Relaxed structures: Fm-3m Cu(111) on F-43m BN(111)B

4 cells of Cu(111) on 4 of BN(111)B, with [01-1] along [10-1]; the film is strained by +1.1% and +1.1% in the plane and −0.7% along its normal. The learned potential PET-MAD placed the film on the substrate, for up to three pairs of terminations. DFT then relaxed up to 6 Å on each side of the interface, with the rest of the substrate held and the rest of the film rigid, and the same atoms of each slab alone.

The interface (B36Cu24N36), relaxed in r2SCAN+rVV10:
96
Lattice="5.1061 0 0 -2.5531 4.422 0 0 0 43.2" pbc="T T F"
B 0 0.06 6.925
B -1.224 2.182 6.925
B 1.224 2.182 6.923
N 1.231 0.765 7.11
N 3.876 0.764 7.113
N 0 2.897 7.111
N 2.553 2.948 7.062
B 1.286 0.733 8.675
B 3.82 0.733 8.676
B 0 2.959 8.677
B 2.553 2.949 8.771
N -0.001 1.474 9.237
N 2.552 1.474 9.211
N -1.277 3.686 9.211
N 1.275 3.685 9.211
B 0 1.474 10.785
B 2.553 1.474 10.785
B -1.276 3.685 10.785
B 1.276 3.685 10.785
N 0 0 11.306
N 2.553 0 11.306
N -1.277 2.211 11.306
N 1.276 2.211 11.306
B 0 0 12.869
B 2.553 0 12.869
B -1.277 2.211 12.869
B 1.276 2.211 12.869
N 1.277 0.737 13.39
N 3.83 0.737 13.39
N 0 2.948 13.39
N 2.553 2.948 13.39
B 1.277 0.737 14.954
B 3.83 0.737 14.954
B 0 2.948 14.954
B 2.553 2.948 14.954
N 0 1.474 15.475
N 2.553 1.474 15.475
N -1.276 3.685 15.475
N 1.276 3.685 15.475
B 0 1.474 17.038
B 2.553 1.474 17.038
B -1.276 3.685 17.038
B 1.276 3.685 17.038
N 0 0 17.559
N 2.553 0 17.559
N -1.277 2.211 17.559
N 1.276 2.211 17.559
B 0 0 19.123
B 2.553 0 19.123
B -1.277 2.211 19.123
B 1.276 2.211 19.123
N 1.277 0.737 19.644
N 3.83 0.737 19.644
N 0 2.948 19.644
N 2.553 2.948 19.644
B 1.274 0.733 21.219
B 3.833 0.741 21.203
B -0.006 2.95 21.219
B 2.555 2.95 21.212
N -0.001 1.475 21.741
N 2.557 1.47 21.714
N -1.282 3.684 21.732
N 1.274 3.693 21.714
B 2.594 1.442 23.276
B -1.279 3.685 23.348
B 1.265 3.742 23.272
B -0.027 1.465 23.353
N 5.097 0.001 23.818
N 1.298 2.228 23.752
N 3.823 2.208 23.817
N -0.008 4.421 23.802
B 1.707 2.491 25.067
Cu 3.565 2.092 25.887
Cu -0.199 4.3 25.868
Cu 2.325 4.258 25.888
Cu 0.817 1.925 26.576
Cu 3.555 0.581 28.011
Cu 2.268 2.784 28.218
Cu 0.972 0.458 28.29
Cu -0.386 2.83 28.279
Cu -0.305 1.296 30.243
Cu 2.267 1.289 30.224
Cu 0.977 3.519 30.223
Cu -1.594 3.497 30.321
Cu 0.982 2.026 32.291
Cu 3.535 2.026 32.291
Cu -0.294 4.237 32.291
Cu 2.259 4.237 32.291
Cu 0.986 0.543 34.309
Cu 3.539 0.543 34.309
Cu -0.29 2.754 34.309
Cu 2.263 2.754 34.309
Cu -0.29 1.281 36.319
Cu 2.263 1.281 36.319
Cu -1.567 3.492 36.319
Cu 0.986 3.492 36.319

The strained slab of Fm-3m Cu(111) alone (Cu24), relaxed in r2SCAN+rVV10:
24
Lattice="5.1061 0 0 -2.5531 4.422 0 0 0 24" pbc="T T F"
Cu 0.925 2.058 6.939
Cu 3.478 2.058 6.94
Cu -0.351 4.269 6.939
Cu 2.202 4.269 6.939
Cu 0.926 0.585 8.948
Cu 3.479 0.585 8.949
Cu -0.351 2.796 8.948
Cu 2.202 2.795 8.949
Cu -0.333 1.313 10.979
Cu 2.22 1.313 10.979
Cu -1.61 3.524 10.978
Cu 0.943 3.524 10.979
Cu 0.951 2.047 13.009
Cu 3.504 2.047 13.009
Cu -0.325 4.258 13.009
Cu 2.228 4.258 13.009
Cu 0.955 0.565 15.027
Cu 3.508 0.565 15.027
Cu -0.321 2.776 15.027
Cu 2.232 2.776 15.027
Cu -0.321 1.303 17.037
Cu 2.232 1.303 17.037
Cu -1.598 3.514 17.037
Cu 0.955 3.514 17.037

The interface (B36Cu24N36), relaxed in r2SCAN+rVV10:
96
Lattice="5.1061 0 0 -2.5531 4.422 0 0 0 44.8" pbc="T T F"
N 2.557 1.48 7.205
B 1.48 0.859 8.285
B 3.628 0.861 8.288
B 2.558 2.717 8.284
B 0.003 2.95 8.534
N 0.002 1.498 8.671
N -1.256 3.677 8.672
N 1.262 3.677 8.668
N 2.554 1.48 9.199
B 0.001 1.476 10.437
B -1.269 3.688 10.438
B 1.279 3.686 10.435
B 2.555 1.478 10.599
N 0.002 0 10.905
N -1.256 2.224 10.993
N 1.258 2.223 10.991
N 0.006 4.404 10.991
B 0 0 12.549
B 2.553 0 12.549
B -1.277 2.211 12.549
B 1.276 2.211 12.549
N 1.277 0.737 13.07
N 3.83 0.737 13.07
N 0 2.948 13.07
N 2.553 2.948 13.07
B 1.277 0.737 14.634
B 3.83 0.737 14.634
B 0 2.948 14.634
B 2.553 2.948 14.634
N 0 1.474 15.155
N 2.553 1.474 15.155
N -1.276 3.685 15.155
N 1.276 3.685 15.155
B 0 1.474 16.718
B 2.553 1.474 16.718
B -1.276 3.685 16.718
B 1.276 3.685 16.718
N 0 0 17.24
N 2.553 0 17.24
N -1.277 2.211 17.24
N 1.276 2.211 17.24
B 0 0 18.803
B 2.553 0 18.803
B -1.277 2.211 18.803
B 1.276 2.211 18.803
N 1.277 0.737 19.324
N 3.83 0.737 19.324
N 0 2.948 19.324
N 2.553 2.948 19.324
B 1.277 0.737 20.888
B 3.83 0.737 20.888
B 0 2.948 20.888
B 2.553 2.948 20.888
N 0 1.474 21.409
N 2.553 1.474 21.409
N -1.276 3.685 21.409
N 1.276 3.685 21.409
B 0 1.47 22.979
B 2.553 1.474 22.98
B -1.28 3.687 22.979
B 1.28 3.687 22.979
N 0 0 23.474
N -1.267 2.217 23.5
N 1.267 2.217 23.501
N 0 4.411 23.5
B 0 0 25.064
B 2.553 0.081 25.06
B 1.347 2.17 25.06
B 3.759 2.171 25.06
N 1.267 0.731 25.54
N 3.838 0.732 25.538
N 2.553 2.959 25.54
Cu -0.003 2.949 26.717
Cu 1.266 0.739 27.516
Cu 3.828 0.737 27.515
Cu 2.545 2.955 27.516
Cu -1.245 2.218 29.442
Cu 0.008 4.388 29.441
Cu 1.267 2.215 29.451
Cu -2.547 4.417 29.502
Cu -0.005 1.481 31.516
Cu 2.55 1.474 31.495
Cu -1.275 3.683 31.514
Cu 1.267 3.684 31.516
Cu 1.256 0.747 33.54
Cu 3.809 0.747 33.54
Cu -0.02 2.958 33.54
Cu 2.533 2.958 33.54
Cu 2.528 0.003 35.558
Cu 5.081 0.003 35.558
Cu 1.252 2.214 35.558
Cu 3.804 2.214 35.558
Cu -0.024 1.477 37.568
Cu 2.529 1.477 37.568
Cu -1.301 3.688 37.568
Cu 1.252 3.688 37.568
